Relaxed crystal structures

AuSn2P3 (Cc), relaxed in r2SCAN:
{"group": "Cc", "cell": {"a": 7.074, "b": 12.292, "c": 7.126, "beta": 109.38}, "sites": [["Au", "4a", 0, 0.0859, 0], ["Sn", "4a", 0.0231, 0.4187, 0.0132], ["Sn", "4a", 0.0025, 0.7532, 0.0117], ["P", "4a", 0.3689, 0.0827, 0.1316], ["P", "4a", 0.3977, 0.4245, 0.1416], ["P", "4a", 0.3872, 0.7476, 0.1289]]}

Ag2CdSnTe4 (Pc), relaxed in r2SCAN:
{"group": "Pn", "cell": {"a": 9.154, "b": 7.893, "c": 7.53, "beta": 90.06}, "sites": [["Ag", "2a", 0.25, 0.3329, 0], ["Cd", "2a", 0.7427, 0.3246, -0.0055], ["Ag", "2a", -0.004, 0.8448, -0.0097], ["Sn", "2a", 0.4961, 0.8288, -0.0076], ["Te", "2a", 0.2474, 0.3334, 0.3696], ["Te", "2a", 0.7445, 0.3342, 0.3732], ["Te", "2a", -0.0091, 0.8411, 0.3632], ["Te", "2a", 0.5016, 0.8241, 0.3626]]}

Ag2CdSnSe4 (I-4), relaxed in r2SCAN:
{"group": "I-4", "cell": {"a": 6.139, "c": 11.912}, "sites": [["Ag", "2a", 0, 0, 0], ["Ag", "2c", 0, 0.5, 0.25], ["Cd", "2d", 0, 0.5, 0.75], ["Sn", "2b", 0, 0, 0.5], ["Se", "8g", 0.2568, 0.2585, 0.1227]]}

Ag2MgSnSe4 (Pc), relaxed in r2SCAN:
{"group": "Pn", "cell": {"a": 8.568, "b": 7.313, "c": 7.004, "beta": 89.99}, "sites": [["Ag", "2a", 0.25, 0.3354, 0], ["Mg", "2a", 0.7445, 0.3249, -0.0075], ["Ag", "2a", -0.0037, 0.8462, -0.0068], ["Sn", "2a", 0.497, 0.827, -0.0082], ["Se", "2a", 0.2422, 0.3392, 0.3771], ["Se", "2a", 0.7513, 0.3249, 0.3621], ["Se", "2a", 0, 0.8433, 0.3732], ["Se", "2a", 0.4943, 0.8154, 0.3561]]}

Ag2CdSnSe4 (Pc), relaxed in r2SCAN:
{"group": "Pn", "cell": {"a": 8.595, "b": 7.404, "c": 7.06, "beta": 90.13}, "sites": [["Ag", "2a", 0.25, 0.3303, 0], ["Cd", "2a", 0.7408, 0.3221, -0.0081], ["Ag", "2a", -0.0049, 0.8453, -0.0134], ["Sn", "2a", 0.4944, 0.8254, -0.0105], ["Se", "2a", 0.2404, 0.3347, 0.3732], ["Se", "2a", 0.7487, 0.3321, 0.3698], ["Se", "2a", -0.0081, 0.8507, 0.3644], ["Se", "2a", 0.4979, 0.8211, 0.3515]]}

Ag2CdSnSe4 (P2/m), relaxed in r2SCAN:
{"group": "P2/m", "cell": {"a": 6.911, "b": 3.96, "c": 6.956, "beta": 109.62}, "sites": [["Sn", "1a", 0, 0, 0], ["Cd", "1e", 0.5, 0.5, 0], ["Ag", "1f", 0, 0.5, 0.5], ["Ag", "1g", 0.5, 0, 0.5], ["Se", "2m", 0.2441, 0, 0.7558], ["Se", "2n", 0.7505, 0.5, 0.7524]]}

Ag2CdSnSe4 (Pmn21), relaxed in r2SCAN:
{"group": "Pmn2_1", "cell": {"a": 8.429, "b": 7.508, "c": 7.081}, "sites": [["Ag", "4b", 0.2543, 0.325, 0], ["Cd", "2a", 0, 0.848, -0.019], ["Sn", "2a", 0, 0.1679, 0.4856], ["Se", "4b", 0.2448, 0.3394, 0.3709], ["Se", "2a", 0, 0.8505, 0.3593], ["Se", "2a", 0, 0.1756, 0.8466]]}
